Relaxed surfaces of CaV4O11 (Cmcm)

Miller indices refer to the conventional cell with roughly a = 3.6 Å, b = 10.6 Å, c = 25.4 Å. A slab's termination, or an adsorbate's site, needn't be the most stable one. Unless it was free, the lattice is the bulk crystal's, which may come from another functional.

A (010) slab (4 Ca, 44 O and 16 V atoms), relaxed in r2SCAN:
64
Lattice="3.6045 0 0 0 25.0046 0 0 0 29.7611" pbc="T T F"
O 0 17.1 7.762
O 0 20.406 7.762
O 1.802 13.946 8.469
O 1.802 23.561 8.469
V 0 17.075 9.322
V 0 20.432 9.322
O 1.802 16.682 9.725
O 1.802 20.825 9.725
V 1.802 14.685 9.855
O 0 18.753 9.915
V 1.802 22.822 9.855
O 0 15.22 10.067
O 0 22.287 10.067
O 1.802 13.477 11.116
O 1.802 24.03 11.116
Ca 0 12.658 12.135
Ca 0 24.849 12.135
O 1.802 1.263 12.932
O 1.802 11.24 12.932
O 1.802 16.921 13.077
O 1.802 20.586 13.077
O 0 13.74 14.145
O 0 23.767 14.145
V 1.802 2.202 14.311
O 0 2.765 14.266
O 0 9.737 14.266
V 1.802 10.3 14.311
V 1.802 17.039 14.638
V 1.802 20.468 14.638
O 1.802 4.192 14.654
O 0 6.251 14.654
O 1.802 8.31 14.654
V 0 4.537 15.123
V 0 7.966 15.123
O 0 16.695 15.107
O 1.802 18.753 15.107
O 0 20.812 15.107
V 0 14.704 15.45
V 0 22.803 15.45
O 1.802 15.267 15.495
O 1.802 22.24 15.495
O 1.802 1.238 15.617
O 1.802 11.264 15.617
O 0 4.419 16.684
O 0 8.083 16.684
O 0 13.765 16.829
O 0 23.742 16.829
Ca 1.802 0.156 17.626
Ca 1.802 12.346 17.626
O 0 0.975 18.646
O 0 11.528 18.646
O 1.802 2.718 19.694
O 1.802 9.785 19.694
O 1.802 6.251 19.846
V 0 2.183 19.906
V 0 10.319 19.906
O 0 4.18 20.036
O 0 8.322 20.036
V 1.802 4.572 20.439
V 1.802 7.93 20.439
O 0 1.444 21.292
O 0 11.058 21.292
O 1.802 4.598 21.999
O 1.802 7.904 21.999

A (011) slab (6 Ca, 66 O and 24 V atoms), relaxed in r2SCAN with the first 56 atoms held:
96
Lattice="3.6045 0 0 0 27.2879 0 0 0 32.4643" pbc="T T F"
O 0 11.456 11.954
O 1.802 9.98 12.11
O 0 25.184 12.147
V 1.802 11.948 12.226
O 1.802 15.839 12.235
V 0 9.484 12.381
O 1.802 19.419 12.516
O 0 22.137 12.485
O 1.802 24.067 13.124
V 0 23.532 13.304
O 1.802 6.177 13.497
O 0 2.855 13.746
O 1.802 12.459 13.712
O 0 9.138 13.961
V 1.802 19.07 14.154
O 0 18.535 14.334
O 0 23.183 14.942
O 1.802 20.465 14.973
V 1.802 5.83 15.077
V 0 3.366 15.232
O 0 26.763 15.223
O 0 5.334 15.348
O 1.802 17.418 15.311
O 1.802 3.859 15.504
O 1.802 7.269 15.934
V 0 17.283 15.857
O 0 15.532 16.138
Ca 0 8.751 16.232
Ca 1.802 22.395 16.232
O 0 1.97 16.326
O 1.802 10.233 16.531
V 0 0.219 16.607
O 1.802 13.643 16.961
O 0 12.168 17.116
O 1.802 0.084 17.153
V 0 14.136 17.233
O 0 18.027 17.241
V 1.802 11.672 17.387
O 0 21.607 17.523
O 1.802 24.324 17.491
O 0 26.255 18.131
V 1.802 25.72 18.31
O 0 8.364 18.504
O 0 14.647 18.718
O 1.802 5.043 18.753
O 1.802 11.325 18.967
V 0 21.258 19.161
O 1.802 20.723 19.34
O 1.802 25.371 19.948
O 0 22.653 19.979
V 0 8.018 20.083
O 1.802 1.663 20.229
V 1.802 5.554 20.238
O 0 19.606 20.317
O 1.802 7.522 20.354
O 0 6.046 20.51
O 0 17.124 7.616
O 0 3.862 8.405
O 1.802 0.725 8.79
V 0 17.036 9.184
O 1.802 16.55 9.548
O 0 18.613 9.817
V 0 3.682 9.965
O 1.802 24.652 10.208
V 1.802 1.252 10.258
O 1.802 3.22 10.338
O 0 15.193 10.275
O 0 1.718 10.534
O 0 5.259 10.674
V 1.802 15.131 10.832
O 1.802 13.324 11.143
Ca 1.802 6.516 11.26
Ca 0 20.072 11.351
O 1.802 27.11 11.368
O 0 8.058 11.479
V 1.802 25.378 11.599
V 1.802 19.412 20.865
O 0 9.444 20.985
O 1.802 17.68 21.096
Ca 0 24.718 21.114
Ca 1.802 10.986 21.205
O 1.802 4.178 21.322
V 1.802 2.371 21.633
O 0 12.243 21.79
O 0 15.784 21.931
O 1.802 14.282 22.126
O 0 2.309 22.19
V 1.802 16.25 22.207
O 1.802 20.138 22.257
V 0 13.82 22.5
O 0 26.177 22.648
O 1.802 0.952 22.917
V 0 0.466 23.28
O 1.802 16.777 23.675
O 0 13.64 24.06
O 0 0.378 24.848
